Relaxed point defects in TiW2Co9 (R-3m)

Each is one defect in a periodic cell, named by the atoms that it adds and removes. Nearby atoms may have rearranged, and its site needn't be the most stable one. Unless it was free, the lattice is the bulk crystal's, which may come from another functional.

Cu in place of one Ti atom (Co54CuTi5W12, net moment 35.6 μB), relaxed in r2SCAN:
72
Lattice="-5.0543 -5.8362 -6.1439 -2.5271 -7.2952 6.1439 -7.5814 1.459 6.1439" pbc="T T T"
Co -6.31 -6.56 -4.136
Co -6.359 -7.986 -2.06
Co -7.569 -5.891 -2.059
Co -6.269 -3.627 -2.054
Co -3.846 -3.631 -2.061
W -5.057 -5.834 -2.031
Co -7.582 -8.762 -0.021
Ti -5.041 -8.726 0.001
Co -8.852 -6.559 -0.02
Co -6.32 -6.567 0.011
Co -3.791 -6.566 0
Co -10.166 -4.378 0.003
Ti -7.543 -4.375 0.009
Co -5.049 -4.375 0.012
Co -6.318 -2.189 0
Co -3.786 -2.186 -0.023
Co -1.235 -2.136 -0.001
Cu 0 0 0
Co -7.581 -11.681 2.01
Co -8.812 -9.517 2.03
Co -6.358 -9.517 2.021
Co -10.119 -7.249 2.032
Co -11.377 -5.102 2.012
Co -8.884 -5.12 2.034
Co -2.518 -2.869 2.02
Co -3.743 -0.745 2.019
W -10.133 -11.659 2.135
Co -11.418 -9.511 2.065
W -12.637 -7.323 2.133
W -7.584 -7.296 2.104
Co -5.048 -7.242 2.06
Co -6.277 -5.129 2.062
Co -3.832 -5.139 2.06
W -10.081 -2.902 2.134
Co -7.573 -2.869 2.064
W -5.055 -2.916 2.107
W -10.108 -8.757 4.037
W -5.081 -8.77 4.009
W -7.579 -4.376 4.04
W -2.526 -4.349 4.011
W -5.03 -0.013 4.009
Co -11.42 -10.927 4.125
Co -12.645 -8.804 4.124
Co -7.59 -8.803 4.08
Co -6.278 -6.553 4.11
Co -3.786 -6.571 4.132
Co -11.331 -6.534 4.084
Co -8.886 -6.543 4.082
Co -10.114 -4.43 4.084
Co -5.044 -4.423 4.112
Co -8.805 -2.156 4.123
Co -6.351 -2.156 4.114
Co -3.744 -2.162 4.079
Co -7.582 0.009 4.134
Co -13.927 -9.536 6.145
Co -10.114 -7.297 6.132
Ti -7.619 -7.297 6.135
Co -4.997 -7.295 6.141
Co -3.758 -5.163 6.144
Co -8.843 -5.105 6.133
Ti -10.122 -2.947 6.143
Ti -5.054 -2.918 6.144
Co -6.351 -0.673 6.144
Co -11.377 -9.486 6.167
Co -6.311 -5.113 6.164
Co -7.581 -2.911 6.165
Co -11.317 -8.041 8.205
Co -8.894 -8.046 8.198
W -10.106 -5.838 8.175
Co -7.594 -5.781 8.203
Co -8.804 -3.687 8.204
Co -8.853 -5.112 10.28

Cu in place of one W atom (Co54CuTi6W11, net moment 34.6 μB), relaxed in r2SCAN:
72
Lattice="-5.0543 -5.8362 -6.1439 -2.5271 -7.2952 6.1439 -7.5814 1.459 6.1439" pbc="T T T"
Co -6.321 -6.566 -4.079
Cu -5.051 -5.835 -2.084
Co -6.347 -7.992 -2.043
Co -7.566 -5.879 -2.044
Co -6.267 -3.634 -2.042
Co -3.828 -3.632 -2.043
Co -6.286 -6.546 -0.058
Co -3.823 -6.541 -0.063
Co -5.048 -4.413 -0.06
Co -6.323 -10.959 0.016
Co -8.839 -10.948 0.01
Ti -10.102 -8.757 0.002
Co -7.57 -8.748 0.016
Co -11.371 -6.557 0.011
Co -8.833 -6.56 0.016
Co -10.127 -4.372 0.015
Ti -7.636 -4.345 0.014
Co -6.312 -2.195 0.016
Co -3.786 -2.196 0.014
Co -5.057 -7.258 2.034
Co -6.283 -5.124 2.036
Co -3.819 -5.119 2.031
W -10.132 -11.656 2.103
Co -7.579 -11.663 2.066
Co -11.413 -9.509 2.052
Co -8.801 -9.509 2.053
Co -6.363 -9.514 2.054
W -12.632 -7.322 2.104
W -7.585 -7.297 2.121
Co -10.109 -7.245 2.053
Co -11.364 -5.109 2.064
Co -8.895 -5.131 2.053
W -10.079 -2.901 2.105
Co -7.572 -2.862 2.057
W -5.049 -2.91 2.119
Co -2.518 -2.859 2.052
Co -3.739 -0.751 2.051
W -10.113 -8.759 4.043
W -7.596 -4.372 4.05
W -2.513 -4.358 4.05
W -5.026 0.005 4.045
Co -11.434 -10.907 4.096
Co -12.636 -8.826 4.096
Co -7.581 -8.807 4.103
W -5.059 -8.771 4.051
Co -11.332 -6.53 4.101
Co -8.889 -6.54 4.102
Co -6.274 -6.542 4.09
Co -3.838 -6.536 4.079
Co -10.112 -4.419 4.099
Co -5.045 -4.423 4.092
Co -6.347 -2.159 4.1
Co -3.737 -2.16 4.104
Co -8.772 -2.146 4.095
Co -7.577 -0.048 4.086
Co -11.362 -9.478 6.149
Ti -7.576 -7.292 6.146
Co -6.32 -5.105 6.139
Co -7.566 -2.921 6.145
Ti -12.634 -7.356 6.158
Co -10.111 -7.292 6.156
Co -5.047 -7.291 6.152
Co -8.852 -5.103 6.156
Ti -10.042 -2.882 6.155
Co -8.83 -0.712 6.159
Co -11.323 -8.046 8.198
Co -8.874 -8.043 8.202
W -10.106 -5.836 8.245
Co -7.583 -5.789 8.196
Co -8.8 -3.672 8.196
Co -8.803 -5.08 10.228
Ti -10.117 -5.834 12.186

Cu in place of one Co atom (Co53CuTi6W12, net moment 27.4 μB), relaxed in r2SCAN:
72
Lattice="-5.0543 -5.8362 -6.1439 -2.5271 -7.2952 6.1439 -7.5814 1.459 6.1439" pbc="T T T"
Co -6.363 -6.593 -4.095
Co -7.58 -5.886 -2.054
W -5.058 -5.833 -2.101
Co -6.357 -8.002 -2.05
Co -6.273 -3.62 -2.049
Co -3.836 -3.618 -2.041
Co -8.845 -10.939 0
Ti -10.11 -8.757 0.005
Co -7.581 -8.754 0
Ti -5.053 -8.752 -0.005
Co -8.847 -6.558 -0.009
Co -6.318 -6.57 0
Co -3.791 -6.566 -0.001
Cu -10.109 -4.377 0
Ti -7.512 -4.379 0
Co -5.041 -4.379 0.003
Co -6.317 -2.189 -0.002
Co -3.791 -2.189 0
Co -1.264 -2.189 0.002
Co -8.806 -9.507 2.05
Co -11.332 -5.121 2.047
Co -8.887 -5.121 2.047
Co -3.745 -0.759 2.041
W -10.105 -11.675 2.101
Co -7.583 -11.622 2.054
Co -11.412 -9.515 2.058
Co -6.364 -9.506 2.05
W -12.637 -7.303 2.105
W -7.584 -7.297 2.103
Co -10.11 -7.244 2.051
Co -5.054 -7.247 2.05
Co -6.271 -5.133 2.05
Co -3.83 -5.132 2.054
Co -7.582 -2.872 2.052
W -5.055 -2.921 2.105
Co -2.526 -2.872 2.052
W -10.109 -2.887 2.158
W -5.054 -8.751 4.039
W -10.108 -8.747 4.039
W -7.579 -4.377 4.045
W -2.525 -4.375 4.041
W -5.054 -0.031 3.986
Co -11.412 -10.928 4.097
Co -12.634 -8.805 4.093
Co -7.582 -8.8 4.092
Co -11.333 -6.535 4.086
Co -8.889 -6.533 4.087
Co -6.278 -6.54 4.089
Co -3.837 -6.54 4.094
Co -10.109 -4.42 4.099
Co -5.055 -4.425 4.094
Co -8.797 -2.159 4.105
Co -6.36 -2.164 4.094
Co -3.745 -2.166 4.094
Co -7.581 -0.046 4.092
Co -10.112 -7.296 6.143
Ti -7.59 -7.293 6.134
Co -5.067 -7.294 6.141
Ti -2.596 -7.294 6.144
Co -8.845 -5.107 6.144
Co -6.318 -5.107 6.145
Co -7.578 -2.917 6.145
Co -6.317 -0.721 6.136
Co -13.898 -9.492 6.153
Co -11.373 -9.492 6.151
Ti -10.1 -2.92 6.153
Co -8.893 -8.054 8.183
Co -11.33 -8.049 8.193
W -10.111 -5.837 8.243
Co -7.581 -5.794 8.188
Co -8.801 -3.68 8.201
Co -8.803 -5.092 10.241
